Relaxed crystal structures

ScGa2CrSe6 (R-3m), relaxed in r2SCAN+rVV10:
{"group": "R-3m", "cell": {"a": 3.813, "c": 53.731}, "sites": [["Sc", "3a", 0, 0, 0], ["Ga", "6c", 0, 0, 0.4068], ["Cr", "3b", 0, 0, 0.5], ["Se", "6c", 0, 0, 0.0929], ["Se", "6c", 0, 0, 0.1908], ["Se", "6c", 0, 0, 0.3617]]}

ScGa2CrSe6 (P21/m), relaxed in r2SCAN+rVV10:
{"group": "P2_1/m", "cell": {"a": 10.294, "b": 3.794, "c": 12.582, "beta": 90.47}, "sites": [["Cr", "2e", 0.0942, 0.25, 0.1099], ["Se", "2e", 0.9269, 0.75, 0.0931], ["Se", "2e", 0.0846, 0.25, 0.3163], ["Se", "2e", 0.2613, 0.75, 0.1054], ["Ga", "2e", 0.2255, 0.75, 0.2916], ["Sc", "2e", 0.6047, 0.25, 0.3827], ["Se", "2e", 0.4165, 0.75, 0.4006], ["Se", "2e", 0.5909, 0.25, 0.1647], ["Se", "2e", 0.7843, 0.75, 0.3851], ["Ga", "2e", 0.7321, 0.75, 0.1984]]}

ScGa2CrSe6 (Cm), relaxed in r2SCAN+rVV10:
{"group": "Cm", "cell": {"a": 19.746, "b": 3.808, "c": 6.262, "beta": 90.62}, "sites": [["Cr", "2a", 0.917, 0, 0.242], ["Se", "2a", 0.8157, 0, -0.0214], ["Se", "2a", 0.9716, 0.5, 0.0239], ["Se", "2a", 0.8562, 0.5, 0.4291], ["Se", "2a", 0.0194, 0, 0.5004], ["Ga", "2a", 0.8679, 0.5, 0.8061], ["Sc", "2a", 0.0787, 0.5, 0.7523], ["Se", "2a", 0.1878, 0.5, 0.4879], ["Se", "2a", 0.1447, 0, 0.9574], ["Ga", "2a", 0.1308, 0, 0.3293]]}

ScGa2CrSe6 (Cm), relaxed in r2SCAN+rVV10:
{"group": "Cm", "cell": {"a": 16.33, "b": 3.843, "c": 7.451, "beta": 101.64}, "sites": [["Ga", "2a", 0.0905, 0, 0.795], ["Ga", "2a", 0.9174, 0, 0.1703], ["Cr", "2a", 0.1606, 0.5, 0.3029], ["Sc", "2a", 0.8385, 0.5, 0.6554], ["Se", "2a", 0.1792, 0, 0.0932], ["Se", "2a", 0.8206, 0, 0.8874], ["Se", "2a", 0.168, 0, 0.5428], ["Se", "2a", 0.8236, 0, 0.3955], ["Se", "2a", 1.0025, 0.5, 0.2691], ["Se", "2a", 0.0025, 0.5, 0.7633]]}

ScGa2CrSe6 (P3m1), relaxed in r2SCAN+rVV10:
{"group": "P3m1", "cell": {"a": 3.81, "c": 18.626}, "sites": [["Se", "1a", 0, 0, 0], ["Cr", "1b", "1/3", "2/3", 0.0691], ["Se", "1c", "2/3", "1/3", 0.1407], ["Ga", "1c", "2/3", "1/3", 0.2671], ["Se", "1a", 0, 0, 0.3249], ["Se", "1b", "1/3", "2/3", 0.4903], ["Sc", "1a", 0, 0, 0.5657], ["Se", "1c", "2/3", "1/3", 0.6532], ["Ga", "1c", "2/3", "1/3", 0.7786], ["Se", "1b", "1/3", "2/3", 0.8363]]}

ScGa2CrSe6 (P21/c), relaxed in r2SCAN+rVV10:
{"group": "P2_1/a", "cell": {"a": 10.293, "b": 12.593, "c": 7.584, "beta": 89.98}, "sites": [["Cr", "4e", 0.0951, 0.1121, 0.1226], ["Sc", "4e", 0.1069, 0.1158, 0.6246], ["Se", "4e", 0.9224, 0.0996, 0.3674], ["Se", "4e", 0.9219, 0.0923, 0.8804], ["Se", "4e", 0.0851, 0.3182, 0.1238], ["Se", "4e", 0.0935, 0.3318, 0.6243], ["Se", "4e", 0.2733, 0.1078, 0.3589], ["Se", "4e", 0.2757, 0.1111, 0.8887], ["Ga", "4e", 0.2303, 0.294, 0.3699], ["Ga", "4e", 0.2314, 0.2975, 0.8783]]}

ScGa2CrSe6 (Cm), relaxed in r2SCAN+rVV10:
{"group": "Cm", "cell": {"a": 19.994, "b": 3.808, "c": 12.436, "beta": 89.89}, "sites": [["Se", "2a", 0.957, 0.5, 0.997], ["Se", "2a", 0.013, 0, 0.2389], ["Se", "2a", 0.0577, 0.5, 0.485], ["Se", "2a", 0.0072, 0, 0.7406], ["Cr", "2a", 0.0601, 0.5, 0.1233], ["Cr", "2a", 0.1101, 0, 0.3692], ["Se", "2a", 0.1202, 0, 0.0258], ["Se", "2a", 0.1558, 0.5, 0.2554], ["Se", "2a", 0.215, 0, 0.4934], ["Ga", "2a", 0.1633, 0.5, 0.578], ["Se", "2a", 0.178, 0.5, 0.7721], ["Ga", "2a", 0.1115, 0, 0.8353], ["Sc", "2a", 0.9483, 0.5, 0.6187], ["Sc", "2a", 0.8973, 0, 0.8689], ["Se", "2a", 0.887, 0, 0.5091], ["Se", "2a", 0.8457, 0.5, 0.7511], ["Se", "2a", 0.7886, 0, 1.0042], ["Ga", "2a", 0.8468, 0.5, 0.0764], ["Se", "2a", 0.8354, 0.5, 0.2679], ["Ga", "2a", 0.904, 0, 0.3222]]}

ScGa2CrSe6 (Pmn21), relaxed in r2SCAN+rVV10:
{"group": "Pmn2_1", "cell": {"a": 3.793, "b": 10.278, "c": 12.609}, "sites": [["Cr", "2a", 0, 0.847, 0.11], ["Se", "2a", 0, 0.8343, 0.3152], ["Se", "2a", 0, 0.3218, 0.5957], ["Se", "2a", 0, 0.9853, 0.6069], ["Ga", "2a", 0, 0.0235, 0.7934], ["Sc", "2a", 0, 0.3531, 0.3802], ["Se", "2a", 0, 0.3427, 0.1638], ["Se", "2a", 0, 0.8346, 0.9045], ["Se", "2a", 0, 0.4677, 0.8865], ["Ga", "2a", 0, 0.5161, 0.7003]]}

ScGa2CrSe6 (Pmn21), relaxed in r2SCAN+rVV10:
{"group": "Pmn2_1", "cell": {"a": 3.794, "b": 20.553, "c": 12.582}, "sites": [["Sc", "2a", 0, 0.0763, 0], ["Sc", "2a", 0, 0.8203, 0.2624], ["Ga", "2a", 0, 0.2442, 0.5783], ["Ga", "2a", 0, 0.4921, 0.6698], ["Ga", "2a", 0, 0.734, 0.5875], ["Ga", "2a", 0, 0.9869, 0.683], ["Cr", "2a", 0, 0.3303, 0.2692], ["Cr", "2a", 0, 0.5745, 0.9875], ["Se", "2a", 0, 0.0136, 0.4974], ["Se", "2a", 0, 0.0834, 0.2181], ["Se", "2a", 0, 0.0854, 0.7832], ["Se", "2a", 0, 0.2696, 0.7648], ["Se", "2a", 0, 0.3369, 0.0624], ["Se", "2a", 0, 0.3417, 0.4719], ["Se", "2a", 0, 0.5093, 0.4825], ["Se", "2a", 0, 0.5789, 0.1936], ["Se", "2a", 0, 0.5862, 0.7843], ["Se", "2a", 0, 0.7534, 0.7735], ["Se", "2a", 0, 0.8264, 0.045], ["Se", "2a", 0, 0.8296, 0.4796]]}
